Relaxed structures: Pm-3m ScAl3(100) on P42/mnm GeO2(100)

3 cells of ScAl3(100) on 4 of GeO2(100), with [011] along [001]; the film is strained by +1.7% and −0.3% in the plane and −0.3% along its normal. The learned potential PET-MAD placed the film on the substrate, for up to three pairs of terminations. DFT then relaxed up to 6 Å on each side of the interface, with the rest of the substrate held and the rest of the film rigid, and the same atoms of each slab alone.

The interface (27 Al, 32 Ge, 64 O and 9 Sc atoms), relaxed in r2SCAN+rVV10:
132
Lattice="-5.7505 0 0 -2.8753 -8.7991 0 0 0 43.2" pbc="T T F"
O -5.751 -7.196 6.897
O -2.876 -7.196 6.897
O -5.751 -2.797 6.897
O -2.876 -2.797 6.897
Ge -7.189 -6.675 7.869
Ge -4.314 -6.675 7.869
Ge -4.314 -2.275 7.869
Ge -1.438 -2.275 7.869
O -5.75 -5.596 8.639
O -2.875 -5.596 8.639
O -5.75 -1.196 8.639
O -2.875 -1.196 8.639
O -7.188 -7.876 9.253
O -4.313 -7.876 9.253
O -4.313 -3.476 9.253
O -1.438 -3.476 9.253
Ge -5.75 -8.797 10.067
Ge -2.875 -8.797 10.067
Ge -5.75 -4.397 10.067
Ge -2.875 -4.397 10.067
O -7.188 -5.254 10.912
O -4.312 -5.254 10.912
O -4.312 -0.855 10.912
O -1.437 -0.855 10.912
O -5.751 -7.454 11.419
O -2.875 -7.454 11.419
O -5.751 -3.055 11.419
O -2.875 -3.055 11.419
Ge -7.188 -6.599 12.27
Ge -4.313 -6.599 12.27
Ge -4.313 -2.2 12.27
Ge -1.438 -2.2 12.27
O -5.75 -5.744 13.126
O -2.875 -5.744 13.126
O -5.75 -1.344 13.126
O -2.875 -1.344 13.126
O -7.188 -7.943 13.614
O -4.313 -7.943 13.614
O -4.313 -3.544 13.614
O -1.438 -3.544 13.614
Ge -5.75 -4.4 14.47
Ge -2.875 -4.4 14.47
Ge -2.875 0 14.47
Ge 0 0 14.47
O -7.188 -5.255 15.326
O -4.313 -5.255 15.326
O -4.313 -0.856 15.326
O -1.438 -0.856 15.326
O -5.75 -7.455 15.814
O -2.875 -7.455 15.814
O -5.75 -3.055 15.814
O -2.875 -3.055 15.814
Ge -7.188 -6.599 16.67
Ge -4.313 -6.599 16.67
Ge -4.313 -2.2 16.67
Ge -1.438 -2.2 16.67
O -5.75 -5.744 17.526
O -2.875 -5.744 17.526
O -5.75 -1.344 17.526
O -2.875 -1.344 17.526
O -7.188 -7.943 18.014
O -4.313 -7.943 18.014
O -4.313 -3.544 18.014
O -1.438 -3.544 18.014
Ge -5.75 -4.4 18.87
Ge -2.875 -4.4 18.87
Ge -2.875 0 18.87
Ge 0 0 18.87
O -7.188 -5.257 19.72
O -4.314 -5.257 19.72
O -4.313 -0.862 19.729
O -1.438 -0.867 19.726
O -5.749 -7.453 20.217
O -2.88 -7.457 20.216
O -5.745 -3.063 20.235
O -2.874 -3.066 20.241
Ge -7.191 -6.592 21.06
Ge -4.313 -6.59 21.062
Ge -4.311 -2.191 21.072
Ge -1.435 -2.198 21.071
O -5.753 -5.7 21.91
O -2.88 -5.698 21.901
O -5.753 -1.323 21.942
O -2.869 -1.326 21.947
O -7.176 -7.853 22.465
O -4.303 -7.819 22.507
O -4.319 -3.454 22.519
O -1.443 -3.488 22.489
Ge -5.75 -8.79 23.293
Ge -5.76 -4.405 23.294
Ge -2.884 -4.405 23.292
Ge -5.747 -0.013 23.305
O -7.641 -6.795 25.232
O -1.874 -2.374 25.237
Al -1.93 -0.605 25.71
Al -7.713 -8.55 25.82
O -4.754 -6.648 25.899
O -4.741 -2.479 25.921
Al -6.329 -5.948 26.208
Al -3.19 -5.898 26.165
Al -6.312 -3.184 26.248
Al -3.177 -3.216 26.222
Sc -4.7 -7.619 28.061
Sc -4.688 -1.558 28.127
Sc -1.85 -4.582 28.297
Al -7.577 -7.455 28.366
Al -1.824 -1.702 28.364
Al -4.724 -4.583 28.477
Al -6.136 -6.079 30.315
Al -3.283 -6.088 30.309
Al -6.137 -3.086 30.321
Al -3.278 -3.076 30.317
Al -3.265 -0.174 30.269
Al -0.391 -0.176 30.272
Al -7.581 -7.512 32.36
Sc -4.707 -7.512 32.353
Al -4.706 -4.579 32.36
Sc -1.832 -4.579 32.353
Sc -4.707 -1.646 32.353
Al -1.83 -1.646 32.36
Al -6.142 -6.041 34.419
Al -3.269 -6.042 34.419
Al -6.144 -3.108 34.419
Al -3.267 -3.108 34.419
Al -3.269 -0.175 34.419
Al -0.392 -0.175 34.419
Al -7.582 -7.508 36.441
Sc -4.709 -7.51 36.419
Al -4.707 -4.575 36.441
Sc -1.834 -4.577 36.419
Sc -4.709 -1.643 36.419
Al -1.832 -1.642 36.441

The strained slab of Pm-3m ScAl3(100) alone (27 Al and 9 Sc atoms), relaxed in r2SCAN+rVV10:
36
Lattice="-5.7505 0 0 -2.8753 -8.7991 0 0 0 24" pbc="T T F"
Al -5.979 -6.011 6.863
Al -3.104 -6.012 6.857
Al -5.979 -3.079 6.857
Al -3.104 -3.079 6.863
Al -3.104 -0.146 6.857
Al -0.228 -0.145 6.863
Al -7.417 -7.479 8.915
Al -4.541 -4.546 8.915
Al -1.666 -1.613 8.915
Sc -4.541 -7.479 8.962
Sc -1.666 -4.546 8.962
Sc -4.541 -1.613 8.962
Al -5.979 -6.012 10.986
Al -3.104 -6.013 10.981
Al -5.979 -3.08 10.981
Al -3.104 -3.079 10.986
Al -3.104 -0.147 10.981
Al -0.229 -0.146 10.986
Al -7.416 -7.479 13.033
Sc -4.542 -7.479 13.026
Al -4.54 -4.546 13.033
Sc -1.667 -4.546 13.026
Sc -4.542 -1.613 13.026
Al -1.665 -1.613 13.033
Al -5.977 -6.008 15.093
Al -3.104 -6.008 15.093
Al -5.979 -3.075 15.093
Al -3.102 -3.075 15.093
Al -3.104 -0.142 15.093
Al -0.226 -0.142 15.093
Al -7.417 -7.475 17.115
Sc -4.544 -7.476 17.092
Al -4.542 -4.542 17.115
Sc -1.668 -4.543 17.092
Sc -4.544 -1.61 17.092
Al -1.667 -1.609 17.115

The strained slab of Pm-3m ScAl3(100) alone (27 Al and 9 Sc atoms), relaxed in r2SCAN+rVV10:
36
Lattice="-5.7505 0 0 -2.8753 -8.7991 0 0 0 24" pbc="T T F"
Sc -6.817 -8.131 6.843
Sc -3.942 -5.198 6.843
Sc -1.067 -2.265 6.843
Al -3.942 -8.131 6.954
Al -6.817 -5.198 6.954
Al -3.942 -2.265 6.954
Al -5.38 -6.664 8.887
Al -2.505 -6.665 8.891
Al -5.38 -3.732 8.891
Al -2.505 -3.732 8.887
Al -5.38 -0.798 8.887
Al -2.505 -0.799 8.891
Sc -6.817 -8.131 10.954
Al -3.942 -8.131 10.97
Al -6.817 -5.198 10.97
Sc -3.942 -5.198 10.954
Al -3.942 -2.265 10.97
Sc -1.067 -2.265 10.954
Al -5.38 -6.663 13.005
Al -2.504 -6.666 13.004
Al -5.379 -3.733 13.004
Al -2.505 -3.73 13.005
Al -5.38 -0.797 13.005
Al -2.504 -0.8 13.004
Sc -6.821 -8.133 15.023
Sc -3.945 -5.2 15.023
Sc -1.07 -2.267 15.023
Al -3.943 -8.132 15.086
Al -6.819 -5.199 15.086
Al -3.943 -2.266 15.086
Al -5.381 -6.665 17.11
Al -2.505 -6.662 17.114
Al -5.38 -3.729 17.114
Al -2.505 -3.732 17.11
Al -5.381 -0.799 17.11
Al -2.505 -0.796 17.114
